Relaxed point defects in SiC (F-43m)

Each is one defect in a periodic cell, named by the atoms that it adds and removes. Nearby atoms may have rearranged, and its site needn't be the most stable one. Unless it was free, the lattice is the bulk crystal's, which may come from another functional.

O in place of one C atom (C71OSi72, charge +1, atomic moments summing to 0.2 μB), relaxed in r2SCAN:
144
Lattice="-8.7126 -6.5345 6.5345 -8.7126 -6.5345 -6.5345 8.7126 -6.5345 6.5345" pbc="T T T"
C -9.792 -7.613 -5.436
Si -6.464 -6.606 -4.291
C -7.631 -7.61 -3.278
C -5.459 -5.436 -3.28
Si -13.065 -10.885 -2.181
Si -4.359 -10.89 -2.177
Si -10.888 -8.712 -2.179
Si -6.528 -8.715 -2.174
Si -8.712 -6.534 -2.166
Si -4.353 -6.539 -2.175
C -14.17 -11.987 -1.076
C -11.98 -9.802 -1.088
C -7.624 -9.798 -1.093
C -3.266 -9.801 -1.088
C -9.8 -7.623 -1.09
C -5.446 -7.62 -1.09
C -3.27 -5.443 -1.093
Si -10.884 -10.889 0
Si -6.535 -10.89 0.001
Si -2.189 -10.889 0.001
Si -8.711 -8.714 0.002
Si -4.359 -8.713 0.001
Si -0.001 -8.702 0
Si -6.534 -6.534 0.005
Si -2.179 -6.532 -0.001
Si -4.357 -4.356 0.001
Si -0.001 -4.36 0.001
Si -2.184 -2.181 -0.005
C -11.979 -11.979 1.09
C -7.623 -11.98 1.09
C -3.268 -11.979 1.09
O 1.098 -11.985 1.084
C -9.802 -9.8 1.09
C -5.445 -9.8 1.089
C -1.08 -9.81 1.08
C -7.623 -7.623 1.09
C -3.266 -7.625 1.088
C 1.089 -7.623 1.09
C -5.444 -5.445 1.089
C -1.092 -5.445 1.089
C -3.266 -3.265 1.091
C 1.089 -3.266 1.09
Si -13.064 -15.25 2.184
Si -4.358 -15.246 2.179
Si -10.884 -13.07 2.179
Si -6.535 -13.069 2.179
Si -2.189 -13.069 2.178
Si -13.058 -10.889 2.178
Si -8.712 -10.89 2.179
Si -4.363 -10.889 2.179
Si -10.889 -8.713 2.178
Si -6.536 -8.714 2.178
Si -2.185 -8.708 2.184
Si 2.179 -8.702 2.178
Si -8.713 -6.534 2.175
Si -4.357 -6.534 2.179
Si -0.001 -6.529 2.179
Si -2.179 -4.357 2.18
Si 2.179 -4.36 2.179
Si -0.001 -2.188 2.179
Si -0.077 -10.811 2.252
C -9.801 -16.336 3.27
C -11.98 -14.156 3.267
C -7.625 -14.161 3.273
C -3.266 -14.157 3.267
C -9.802 -11.979 3.269
C -5.445 -11.981 3.269
C -1.077 -11.987 3.256
C -11.981 -9.801 3.267
C -7.623 -9.799 3.272
C -3.267 -9.802 3.267
C 1.097 -9.812 3.258
C -9.801 -7.62 3.269
C -5.446 -7.623 3.269
C -1.089 -7.625 3.265
C 3.266 -7.624 3.266
C -3.27 -5.447 3.272
C 1.089 -5.445 3.267
C -1.088 -3.266 3.267
C 3.267 -3.264 3.265
Si -6.535 -6.534 4.346
Si -10.889 -15.247 4.358
Si -6.528 -15.243 4.353
Si -8.712 -13.066 4.357
Si -4.358 -13.068 4.356
Si -10.889 -10.891 4.356
Si -6.535 -10.893 4.357
Si -2.183 -10.884 4.361
Si 2.178 -10.89 4.369
Si -8.72 -8.717 4.352
Si -4.359 -8.712 4.358
Si -0.008 -8.707 4.363
Si 4.354 -8.713 4.356
Si -2.176 -6.534 4.358
Si 2.178 -6.532 4.357
Si 0.001 -4.358 4.357
C -9.801 -14.158 5.447
C -5.446 -14.16 5.449
C -7.624 -11.979 5.447
C -3.265 -11.982 5.442
C 1.089 -11.979 5.445
C -9.802 -9.799 5.449
C -5.446 -9.8 5.447
C -1.088 -9.804 5.445
C 3.266 -9.802 5.445
C -3.268 -7.623 5.446
C 1.09 -7.626 5.442
C 5.445 -7.622 5.446
C -1.089 -5.446 5.445
C 3.267 -5.444 5.445
C -9.789 -18.506 5.459
C -7.631 -16.349 5.458
C -7.616 -7.612 5.456
Si -6.465 -17.356 6.47
Si -4.351 -15.243 6.53
Si -6.533 -13.064 6.535
Si -2.177 -13.069 6.535
Si -4.356 -10.892 6.535
Si -0.001 -10.891 6.539
Si -6.534 -8.723 6.535
Si -2.176 -8.711 6.536
Si 2.177 -8.712 6.536
Si -8.784 -6.608 6.467
Si -4.345 -6.535 6.535
Si 0 -6.535 6.535
Si 4.35 -6.535 6.535
C -5.456 -16.347 7.633
C -3.269 -14.16 7.626
C -5.442 -11.979 7.624
C -1.091 -11.98 7.624
C -3.269 -9.799 7.623
C 1.089 -9.802 7.624
C -5.455 -7.613 7.615
C -1.089 -7.625 7.624
C 3.267 -7.624 7.625
Si -4.356 -13.067 8.714
Si -2.178 -10.891 8.713
Si 2.179 -10.891 8.709
Si 0.001 -8.712 8.713
C -3.265 -11.977 9.807
C 1.089 -11.979 9.803
C 3.266 -9.804 9.804
Si -2.182 -13.074 10.888
Si 0 -10.89 10.88

Te in place of one C atom (C35Si36Te, charge +2), relaxed in r2SCAN:
72
Lattice="0 -4.3563 8.7126 8.7126 0 4.3563 -4.3563 8.7126 0" pbc="T T T"
Te 1.09 1.087 1.089
C -1.147 3.332 1.088
Si -2.23 4.407 2.188
Si 0.043 6.48 2.178
Si 2.44 -0.259 2.439
Si -0.256 2.443 2.434
C 1.087 -1.143 3.33
C -1.139 1.098 3.328
C 3.33 1.092 3.322
C 1.092 3.328 3.318
C -1.091 5.443 3.282
C 3.263 5.436 3.261
C 1.092 7.61 3.265
Si 0 0.009 4.381
Si 4.412 0.002 4.399
Si 2.185 2.193 4.372
Si 6.514 2.187 4.358
Si -0.006 4.389 4.409
Si 4.351 4.357 4.354
Si -2.177 6.494 4.412
Si 2.148 6.484 4.351
C 3.282 -1.086 5.448
C 1.087 1.117 5.427
C 3.274 3.274 5.447
C 5.419 5.465 5.444
C 3.208 7.573 5.448
C 5.468 1.102 5.467
C -1.095 3.271 5.457
C -3.278 5.424 5.468
C 1.097 5.437 5.455
Si -0.006 -2.178 6.514
Si 6.528 0.012 6.542
Si 2.188 0.055 6.486
Si -0.003 2.186 6.536
Si 4.363 2.194 6.537
Si -2.187 4.351 6.528
Si 2.185 4.351 6.543
Si 0.052 6.542 6.503
Si 4.344 6.521 6.541
C 5.456 -1.082 7.62
C 1.089 -1.03 7.559
C -1.09 1.091 7.618
C 3.278 1.097 7.612
C -3.275 3.205 7.572
C 1.09 3.262 7.619
C 5.439 3.279 7.634
C -1.039 5.444 7.565
C 3.262 5.446 7.63
Si 2.435 -1.918 8.451
Si 6.536 -2.173 8.707
Si 0.001 0.023 8.706
Si 4.404 0.042 8.698
Si -2.185 2.155 8.712
Si 2.181 2.173 8.698
Si 0.015 4.352 8.7
Si 4.343 4.356 8.719
Si 6.495 2.194 8.76
C 5.426 -3.264 9.775
C 7.619 -1.087 9.801
C 3.329 -1.036 9.795
C 1.111 1.067 9.79
C 5.451 1.085 9.805
C -1.034 3.205 9.799
C 3.255 3.257 9.794
Si 2.13 4.349 10.838
Si 4.381 -2.176 10.884
Si 2.186 0.009 10.882
Si 6.538 -0.001 10.893
Si 4.341 2.132 10.851
C 7.559 -3.266 11.921
C 5.445 -1.083 11.979
Si 4.093 4.101 12.81

Te in place of one C atom (C35Si36Te), loosely relaxed in r2SCAN:
72
Lattice="0 -4.3563 8.7126 8.7126 0 4.3563 -4.3563 8.7126 0" pbc="T T T"
Te 1.097 1.067 1.093
C -1.15 3.322 1.071
Si -2.223 4.385 2.188
Si 0.02 6.493 2.185
Si -0.262 2.448 2.432
Si 2.471 -0.304 2.473
C 1.065 -1.147 3.324
C -1.142 1.09 3.322
C 3.323 1.104 3.315
C 1.1 3.322 3.31
C -1.097 5.43 3.273
C 3.258 5.429 3.257
C 1.09 7.604 3.258
Si 6.514 2.186 4.345
Si 4.343 4.347 4.342
Si 2.151 6.494 4.337
Si -0.01 0.001 4.366
Si 4.39 -0.015 4.374
Si 2.186 2.198 4.357
Si -0.015 4.37 4.388
Si -2.172 6.508 4.387
C 3.274 -1.092 5.448
C 1.086 1.11 5.422
C 3.269 3.27 5.446
C 1.086 5.437 5.445
C 5.416 5.458 5.441
C 5.461 1.09 5.459
C -1.099 3.264 5.454
C -3.275 5.423 5.458
C 3.205 7.568 5.454
Si -0.013 -2.178 6.515
Si 2.185 0.034 6.496
Si 6.531 0.002 6.545
Si -0.011 2.185 6.535
Si 4.356 2.192 6.535
Si -2.187 4.34 6.532
Si 2.178 4.346 6.539
Si 0.035 6.545 6.511
Si 4.335 6.525 6.542
C 5.454 -1.087 7.615
C 1.07 -1.039 7.557
C -1.097 1.085 7.611
C 3.27 1.097 7.606
C -3.276 3.201 7.567
C 1.087 3.256 7.613
C 5.427 3.273 7.628
C -1.048 5.431 7.561
C 3.256 5.437 7.624
Si 2.431 -1.918 8.437
Si 6.531 -2.173 8.698
Si -0.011 0.009 8.695
Si 4.387 0.028 8.686
Si -2.189 2.161 8.699
Si 2.174 2.172 8.691
Si 6.497 2.197 8.743
Si -0.002 4.34 8.687
Si 4.335 4.348 8.709
C 5.419 -3.271 9.771
C 7.612 -1.092 9.796
C 3.321 -1.043 9.792
C 1.1 1.063 9.791
C 5.44 1.085 9.795
C -1.043 3.2 9.778
C 3.249 3.252 9.783
Si 2.134 4.339 10.846
Si 4.368 -2.172 10.884
Si 2.187 -0.005 10.882
Si 6.532 -0.008 10.891
Si 4.33 2.139 10.856
C 7.556 -3.262 11.915
C 5.442 -1.089 11.973
Si 4.071 4.081 12.792

Te in place of one C atom (C35Si36Te, charge +1, atomic moments summing to 0.2 μB), relaxed in r2SCAN:
72
Lattice="0 -4.3563 8.7126 8.7126 0 4.3563 -4.3563 8.7126 0" pbc="T T T"
Te 1.096 1.078 1.095
C -1.147 3.331 1.082
Si -2.224 4.4 2.191
Si 0.036 6.488 2.185
Si -0.261 2.454 2.44
Si 2.464 -0.284 2.465
C 1.078 -1.144 3.331
C -1.139 1.096 3.328
C 3.331 1.1 3.323
C 1.099 3.328 3.319
C -1.091 5.441 3.28
C 3.264 5.435 3.261
C 1.094 7.61 3.264
Si 2.151 6.491 4.346
Si -0.003 0.007 4.376
Si 4.405 -0.004 4.391
Si 2.188 2.198 4.367
Si 6.517 2.19 4.354
Si -0.009 4.383 4.402
Si 4.35 4.355 4.352
Si -2.172 6.502 4.404
C 1.088 1.116 5.426
C 3.274 3.274 5.449
C 5.421 5.465 5.444
C 3.28 -1.086 5.451
C 5.468 1.1 5.466
C -1.095 3.27 5.458
C -3.275 5.426 5.467
C 1.095 5.439 5.453
C 3.209 7.572 5.453
Si -0.007 -2.174 6.517
Si 2.19 0.049 6.493
Si 6.532 0.009 6.545
Si -0.004 2.188 6.538
Si 4.363 2.196 6.539
Si -2.184 4.349 6.533
Si 2.185 4.351 6.544
Si 0.047 6.546 6.509
Si 4.342 6.526 6.544
C 5.458 -1.082 7.62
C 1.082 -1.031 7.559
C -1.09 1.09 7.617
C 3.277 1.1 7.612
C -3.273 3.205 7.572
C 1.09 3.262 7.618
C 5.436 3.279 7.634
C -1.041 5.441 7.566
C 3.261 5.444 7.63
Si 2.439 -1.911 8.443
Si 6.536 -2.171 8.705
Si -0.002 0.019 8.703
Si 4.399 0.038 8.694
Si -2.183 2.161 8.708
Si 2.18 2.176 8.697
Si 0.009 4.349 8.696
Si 4.342 4.355 8.716
Si 6.498 2.198 8.755
C 5.424 -3.264 9.776
C 7.618 -1.087 9.8
C 3.329 -1.036 9.796
C 1.109 1.068 9.792
C 5.449 1.087 9.804
C -1.035 3.204 9.791
C 3.255 3.258 9.791
Si 2.134 4.346 10.844
Si 4.377 -2.171 10.887
Si 2.188 0.005 10.885
Si 6.538 -0.002 10.895
Si 4.338 2.138 10.855
C 7.559 -3.262 11.92
C 5.446 -1.083 11.979
Si 4.083 4.092 12.802

Te in place of one C atom (C35Si36Te), loosely relaxed in HSE06:
72
Lattice="0 -4.3563 8.7126 8.7126 0 4.3563 -4.3563 8.7126 0" pbc="T T T"
Te 1.096 1.068 1.092
C -1.152 3.326 1.074
Si -2.226 4.391 2.188
Si 0.03 6.487 2.184
Si -0.27 2.456 2.44
Si 2.477 -0.31 2.48
C 1.068 -1.151 3.326
C -1.142 1.091 3.323
C 3.326 1.099 3.319
C 1.096 3.323 3.312
C -1.097 5.435 3.273
C 3.258 5.429 3.256
C 1.09 7.607 3.259
Si 6.515 2.187 4.346
Si 4.342 4.347 4.343
Si 2.147 6.49 4.335
Si -0.009 0 4.364
Si 4.396 -0.014 4.383
Si 2.185 2.197 4.354
Si -0.017 4.374 4.39
Si -2.176 6.5 4.394
C 3.271 -1.092 5.447
C 1.084 1.113 5.419
C 3.268 3.269 5.444
C 1.087 5.435 5.447
C 5.414 5.461 5.439
C 3.203 7.566 5.45
C 5.465 1.095 5.463
C -1.1 3.265 5.454
C -3.281 5.418 5.463
Si -0.014 -2.178 6.516
Si 2.184 0.039 6.492
Si 6.533 0.002 6.545
Si -0.011 2.185 6.535
Si 4.356 2.194 6.536
Si -2.189 4.339 6.535
Si 2.179 4.344 6.54
Si 0.037 6.546 6.507
Si 4.335 6.527 6.542
C 5.453 -1.087 7.613
C 1.072 -1.038 7.553
C -1.096 1.084 7.613
C 3.27 1.096 7.606
C -3.278 3.198 7.568
C 1.084 3.257 7.613
C 5.431 3.272 7.627
C -1.049 5.434 7.559
C 3.256 5.438 7.624
Si 2.438 -1.908 8.429
Si 6.53 -2.173 8.696
Si -0.009 0.008 8.696
Si 4.391 0.03 8.684
Si -2.187 2.161 8.7
Si 2.175 2.175 8.688
Si 6.496 2.196 8.746
Si -0.005 4.341 8.686
Si 4.335 4.346 8.706
C 5.416 -3.269 9.768
C 7.613 -1.093 9.793
C 3.324 -1.042 9.79
C 1.106 1.062 9.786
C 5.444 1.081 9.798
C -1.04 3.197 9.783
C 3.25 3.253 9.784
Si 2.129 4.339 10.842
Si 4.367 -2.173 10.885
Si 2.186 -0.007 10.882
Si 6.535 -0.011 10.893
Si 4.331 2.136 10.853
C 7.553 -3.265 11.914
C 5.44 -1.09 11.973
Si 4.064 4.075 12.785

Cr in place of one Si atom (C36CrSi35, charge +2), relaxed in HSE06:
72
Lattice="0 -4.3563 8.7126 8.7126 0 4.3563 -4.3563 8.7126 0" pbc="T T T"
C 1.07 1.074 1.069
C -1.09 3.273 1.09
Si 2.197 -0.035 2.196
Si -0.038 2.194 2.199
Si -2.18 4.355 2.19
Si 0.002 6.523 2.177
C 1.089 -1.087 3.275
C -1.094 1.089 3.279
C 3.259 1.089 3.258
C 1.088 3.258 3.263
C -1.088 5.444 3.268
C 3.268 5.431 3.264
C 1.085 7.623 3.266
Si 2.163 6.513 4.317
Si 0.003 0.002 4.37
Si 4.347 -0.002 4.355
Si 2.176 2.176 4.359
Si 6.515 2.197 4.394
Si 4.357 4.344 4.36
Si -0.002 4.356 4.353
Si -2.167 6.537 4.358
C 3.268 -1.088 5.446
C 1.087 1.092 5.447
C 5.436 1.089 5.443
C 3.266 3.265 5.442
C -3.268 5.446 5.44
C 5.445 5.438 5.446
C 1.102 5.454 5.442
C 3.293 7.648 5.423
C -1.096 3.268 5.451
Si 0.038 -2.156 6.517
Si 4.367 -2.169 6.526
Si 2.183 0.011 6.529
Si 0.003 2.182 6.536
Si 4.347 2.184 6.539
Si -2.159 4.396 6.519
Si 2.182 4.355 6.53
Si 6.515 0.039 6.552
Si 4.394 6.519 6.552
C 1.089 -1.079 7.623
C 5.453 -1.09 7.62
C -1.099 1.099 7.624
C 3.268 1.088 7.624
C -3.289 3.29 7.648
C 1.092 3.27 7.62
C 5.443 3.265 7.625
C -1.075 5.449 7.623
C 3.268 5.456 7.614
Cr 0.002 -4.35 8.713
Si 2.198 -2.158 8.674
Si 6.54 -2.177 8.713
Si -0.001 0.01 8.714
Si 4.352 0.001 8.709
Si 2.173 2.173 8.702
Si 6.525 2.185 8.722
Si 0.014 4.354 8.711
Si 4.358 4.358 8.703
Si -2.161 2.161 8.75
C 5.458 -3.266 9.809
C 3.267 -1.099 9.801
C 7.621 -1.094 9.813
C 1.09 1.087 9.8
C 5.443 1.094 9.816
C -1.082 3.267 9.801
C 3.267 3.267 9.792
Si 4.358 -2.184 10.889
Si 2.171 -0.01 10.882
Si 6.534 0.001 10.898
Si 4.317 2.158 10.872
Si 2.162 4.318 10.87
C 7.647 -3.289 12.002
C 5.452 -1.101 11.979

Cr in place of one Si atom (C36CrSi35, atomic moments summing to 1.9 μB), relaxed in HSE06:
72
Lattice="0 -4.3563 8.7126 8.7126 0 4.3563 -4.3563 8.7126 0" pbc="T T T"
C 1.127 1.126 1.125
C -1.091 3.266 1.091
Si 2.187 -0.003 2.188
Si -0.003 2.185 2.186
Si -2.178 4.355 2.182
Si 2.177 4.356 2.18
Si 0.001 6.532 2.177
C 1.092 -1.092 3.27
C -1.093 1.091 3.267
C 3.274 1.089 3.275
C 1.09 3.271 3.273
C -1.088 5.444 3.266
C 3.266 5.445 3.264
C 1.088 7.62 3.265
Si 0.001 0.003 4.352
Si 4.362 0 4.359
Si -2.177 2.18 4.359
Si 2.18 2.18 4.358
Si 6.524 2.187 4.36
Si 0.002 4.356 4.355
Si 4.354 4.364 4.357
Si -2.173 6.534 4.357
Si 2.171 6.526 4.352
C 3.27 -1.089 5.445
C 1.091 1.087 5.442
C -1.082 3.264 5.438
C 3.269 3.27 5.444
C -3.264 5.447 5.444
C 1.085 5.442 5.447
C 5.448 5.443 5.449
C 5.443 1.092 5.45
C 3.237 7.59 5.478
Si 0.004 -2.167 6.524
Si 4.358 -2.177 6.534
Si 2.181 0.002 6.533
Si 6.529 0.003 6.54
Si 0.002 2.177 6.533
Si 4.353 2.181 6.536
Si -2.17 4.359 6.526
Si 2.18 4.357 6.534
Si 4.361 6.526 6.544
C 1.093 -1.088 7.621
C 5.437 -1.09 7.627
C -1.08 1.082 7.623
C 3.265 1.09 7.624
C -3.233 3.235 7.592
C 1.087 3.267 7.621
C 5.445 3.264 7.626
C -1.09 5.447 7.621
C 3.268 5.437 7.632
Cr 0 -4.352 8.713
Si 2.187 -2.168 8.71
Si 6.533 -2.178 8.711
Si 0.003 -0.005 8.715
Si 4.353 -0.001 8.712
Si -2.169 2.17 8.717
Si 2.176 2.179 8.711
Si -0.004 4.356 8.708
Si 4.36 4.354 8.718
C 5.436 -3.267 9.795
C 3.273 -1.082 9.805
C 7.62 -1.081 9.793
C 1.09 1.087 9.8
C 5.444 1.085 9.795
C -1.087 3.265 9.802
C 3.265 3.264 9.8
Si 4.357 -2.176 10.893
Si 6.534 0.005 10.89
Si 4.354 2.172 10.883
Si 2.169 4.353 10.883
C 7.589 -3.23 11.943
C 5.439 -1.079 11.98

Cr in place of one Si atom (C36CrSi35, charge -1, atomic moments summing to 2.4 μB), relaxed in HSE06:
72
Lattice="0 -4.3563 8.7126 8.7126 0 4.3563 -4.3563 8.7126 0" pbc="T T T"
C 1.176 1.14 1.137
C -1.091 3.263 1.089
Si 2.194 0.006 2.178
Si 0.013 2.175 2.173
Si -2.178 4.358 2.176
Si 2.184 4.36 2.182
Si -0.002 6.534 2.181
C 1.091 -1.087 3.265
C -1.089 1.089 3.259
C 3.28 1.091 3.282
C 1.093 3.277 3.273
C -1.091 5.443 3.268
C 3.265 5.455 3.269
C 1.078 7.621 3.267
Si 0 0.005 4.35
Si 4.357 -0.001 4.363
Si -2.171 2.178 4.352
Si 2.18 2.18 4.356
Si 6.518 2.182 4.353
Si 0 4.351 4.355
Si 4.352 4.37 4.355
Si -2.183 6.533 4.357
Si 2.164 6.536 4.362
C 3.264 -1.092 5.449
C 1.092 1.088 5.446
C 5.435 1.09 5.45
C -1.079 3.263 5.431
C 3.267 3.271 5.446
C -3.269 5.443 5.448
C 1.079 5.433 5.443
C 5.449 5.448 5.444
C 3.18 7.575 5.494
Si -0.01 -2.181 6.54
Si 2.174 -0.005 6.539
Si 6.525 -0.004 6.531
Si 0.001 2.178 6.535
Si 4.352 2.177 6.534
Si -2.167 4.35 6.534
Si 2.176 4.358 6.533
Si 0.001 6.53 6.534
Si 4.349 6.54 6.53
C 1.093 -1.098 7.629
C 5.43 -1.088 7.63
C -1.072 1.073 7.626
C 3.262 1.09 7.625
C -3.176 3.217 7.574
C 1.092 3.265 7.624
C 5.444 3.263 7.62
C -1.083 5.445 7.618
C 3.269 5.437 7.63
Cr 0.001 -4.354 8.711
Si 2.195 -2.181 8.719
Si 6.53 -2.177 8.708
Si 0.007 -0.008 8.717
Si 4.358 0.001 8.713
Si -2.161 2.179 8.708
Si 2.179 2.178 8.719
Si -0.003 4.357 8.705
Si 4.358 4.353 8.717
C 5.433 -3.266 9.787
C 3.278 -1.07 9.804
C 7.622 -1.082 9.79
C 1.091 1.087 9.807
C 5.449 1.086 9.79
C -1.076 3.265 9.804
C 3.267 3.265 9.807
Si 4.356 -2.173 10.89
Si 6.537 0.005 10.891
Si 4.373 2.182 10.895
Si 2.163 4.362 10.892
C 7.535 -3.214 11.933
C 5.433 -1.069 11.979

Cr in place of one Si atom (C36CrSi35, charge -2, atomic moments summing to 2.8 μB), relaxed in HSE06:
72
Lattice="0 -4.3563 8.7126 8.7126 0 4.3563 -4.3563 8.7126 0" pbc="T T T"
C 1.191 1.181 1.148
C -1.091 3.275 1.094
Si 2.184 0.014 2.163
Si 0.021 2.181 2.161
Si -2.18 4.358 2.178
Si 2.186 4.355 2.182
Si -0.001 6.536 2.181
C 1.093 -1.09 3.258
C -1.083 1.096 3.252
C 3.282 1.09 3.282
C 1.088 3.283 3.278
C -1.093 5.446 3.27
C 3.255 5.445 3.27
C 1.078 7.62 3.27
Si 0.002 0.007 4.338
Si 2.182 2.184 4.35
Si 6.53 2.191 4.347
Si 4.363 0.004 4.363
Si -2.173 2.173 4.351
Si -0.004 4.353 4.358
Si 4.348 4.374 4.357
Si -2.188 6.534 4.359
Si 2.17 6.533 4.37
C 3.267 -1.091 5.446
C 1.095 1.091 5.438
C 5.442 1.096 5.449
C -1.082 3.26 5.431
C 3.264 3.273 5.449
C 1.067 5.427 5.443
C -3.269 5.443 5.455
C 5.447 5.439 5.451
C 3.173 7.531 5.506
Si -0.016 -2.176 6.548
Si 2.177 -0.001 6.534
Si 6.539 -0.01 6.518
Si -0.004 2.171 6.534
Si 4.358 2.182 6.534
Si -2.182 4.337 6.55
Si 2.174 4.362 6.537
Si 0.001 6.53 6.537
Si 4.34 6.536 6.523
C 1.104 -1.091 7.621
C 5.434 -1.087 7.628
C -1.064 1.062 7.628
C 3.265 1.094 7.622
C -3.172 3.168 7.566
C 1.089 3.26 7.623
C 5.443 3.267 7.629
C -1.084 5.441 7.617
C 3.269 5.431 7.642
Cr 0.007 -4.349 8.71
Si 2.19 -2.181 8.72
Si 6.532 -2.175 8.712
Si 0.012 -0.014 8.712
Si 4.363 0.004 8.71
Si -2.172 2.167 8.704
Si 2.18 2.178 8.722
Si -0.008 4.355 8.707
Si 4.352 4.353 8.731
C 5.431 -3.27 9.786
C 3.286 -1.065 9.798
C 7.628 -1.074 9.78
C 1.091 1.084 9.806
C 5.448 1.083 9.783
C -1.08 3.258 9.8
C 3.264 3.258 9.817
Si 4.357 -2.169 10.889
Si 6.537 0.003 10.889
Si 4.373 2.171 10.907
Si 2.173 4.373 10.907
C 7.524 -3.169 11.919
C 5.424 -1.061 11.982

Cr in place of one Si atom (C36CrSi35, charge -4), loosely relaxed in HSE06:
72
Lattice="0 -4.3563 8.7126 8.7126 0 4.3563 -4.3563 8.7126 0" pbc="T T T"
C 1.159 1.165 1.12
C -1.088 3.278 1.093
Si 0.012 2.174 2.148
Si 2.178 0.014 2.158
Si -2.176 4.358 2.174
Si 2.186 4.352 2.181
Si -0.002 6.538 2.181
C 1.095 -1.094 3.261
C -1.085 1.095 3.256
C 3.273 1.089 3.279
C 1.087 3.273 3.277
C -1.091 5.445 3.27
C 3.257 5.439 3.268
C 1.077 7.624 3.268
Si -0.004 0.003 4.341
Cr 4.349 8.692 4.347
Si 4.358 0.006 4.364
Si -2.171 2.174 4.354
Si 2.179 2.185 4.354
Si 6.551 2.184 4.355
Si -0.008 4.352 4.358
Si 4.349 4.368 4.355
Si -2.181 6.536 4.362
Si 2.178 6.539 4.359
C 3.266 -1.09 5.449
C 1.09 1.087 5.438
C 5.441 1.1 5.445
C -1.09 3.266 5.436
C 3.263 3.272 5.449
C 1.076 5.438 5.44
C -3.267 5.446 5.455
C 5.448 5.435 5.45
C 3.203 7.553 5.489
Si 4.36 -2.178 6.536
Si 2.176 0.006 6.535
Si 6.545 0.001 6.511
Si -0.008 2.172 6.531
Si 4.356 2.182 6.534
Si 2.176 4.363 6.536
Si 4.349 6.531 6.525
Si -0.011 -2.175 6.555
Si -2.183 4.352 6.559
C 1.101 -1.082 7.621
C 5.437 -1.083 7.626
C -1.075 1.066 7.626
C 3.266 1.091 7.624
C -3.201 3.193 7.589
C 1.085 3.259 7.621
C 5.445 3.266 7.627
C -1.083 5.445 7.622
C 3.27 5.431 7.639
Si 2.178 -2.181 8.72
Si 6.532 -2.177 8.71
Si 0.007 -0.008 8.714
Si 4.362 0.007 8.711
Si -2.172 2.17 8.711
Si 2.18 2.178 8.718
Si -0.005 4.36 8.706
Si 4.355 4.356 8.726
C 5.438 -3.27 9.79
C 3.286 -1.075 9.802
C 7.624 -1.085 9.781
C 1.093 1.085 9.807
C 5.446 1.089 9.789
C -1.079 3.26 9.799
C 3.264 3.261 9.81
Si 4.357 -2.172 10.891
Si 6.535 -0.001 10.891
Si 4.363 2.177 10.907
Si 2.183 4.37 10.909
C 7.563 -3.201 11.946
C 5.431 -1.072 11.982

Cr in place of one Si atom (C36CrSi35, charge -3, atomic moments summing to 3.1 μB), relaxed in HSE06:
72
Lattice="0 -4.3563 8.7126 8.7126 0 4.3563 -4.3563 8.7126 0" pbc="T T T"
C -1.087 3.272 1.094
C 1.187 1.183 1.188
Si 2.174 0.015 2.171
Si 0.02 2.172 2.169
Si -2.176 4.358 2.174
Si 2.186 4.359 2.185
Si 0.001 6.542 2.179
C 1.096 -1.089 3.273
C -1.085 1.1 3.265
C 3.287 1.087 3.287
C 1.092 3.29 3.282
C -1.088 5.448 3.266
C 3.259 5.45 3.27
C 1.086 7.624 3.269
Si 0.001 0.01 4.342
Si 6.548 2.176 4.34
Si 4.371 0.004 4.366
Si -2.172 2.173 4.361
Si 2.182 2.185 4.35
Si 0.002 4.359 4.36
Si 4.352 4.374 4.356
Si -2.184 6.535 4.357
Si 2.186 6.547 4.376
C 3.271 -1.091 5.447
C 1.094 1.092 5.44
C -1.076 3.269 5.428
C -3.267 5.444 5.438
C 1.073 5.433 5.448
C 5.45 1.093 5.452
C 3.268 3.272 5.45
C 5.446 5.442 5.453
C 3.176 7.529 5.546
Si -0.016 -2.184 6.536
Si 2.173 -0.006 6.535
Si 6.549 -0.011 6.529
Si -0.008 2.173 6.531
Si 4.362 2.178 6.533
Si -2.194 4.339 6.542
Si 2.179 4.363 6.539
Si 0 6.529 6.54
Si 4.342 6.543 6.532
C -3.177 3.17 7.528
C 1.098 -1.095 7.62
C 5.428 -1.087 7.631
C -1.072 1.067 7.627
C 3.264 1.088 7.618
C 1.086 3.26 7.62
C 5.449 3.264 7.626
C -1.093 5.438 7.616
C 3.273 5.425 7.645
Cr 0.001 -4.347 8.714
Si 2.174 -2.193 8.727
Si 6.531 -2.177 8.711
Si 0.008 -0.012 8.71
Si 4.357 -0.003 8.713
Si -2.19 2.184 8.697
Si 2.178 2.176 8.714
Si 4.355 4.346 8.726
Si -0.015 4.355 8.704
C 5.424 -3.274 9.781
C 3.277 -1.07 9.802
C 7.626 -1.07 9.776
C 1.09 1.085 9.804
C 5.439 1.076 9.781
C -1.086 3.261 9.801
C 3.261 3.254 9.802
Si 4.357 -2.175 10.89
Si 6.534 0.003 10.886
Si 4.371 2.181 10.9
Si 2.185 4.373 10.897
C 7.527 -3.168 11.878
C 5.428 -1.067 11.982
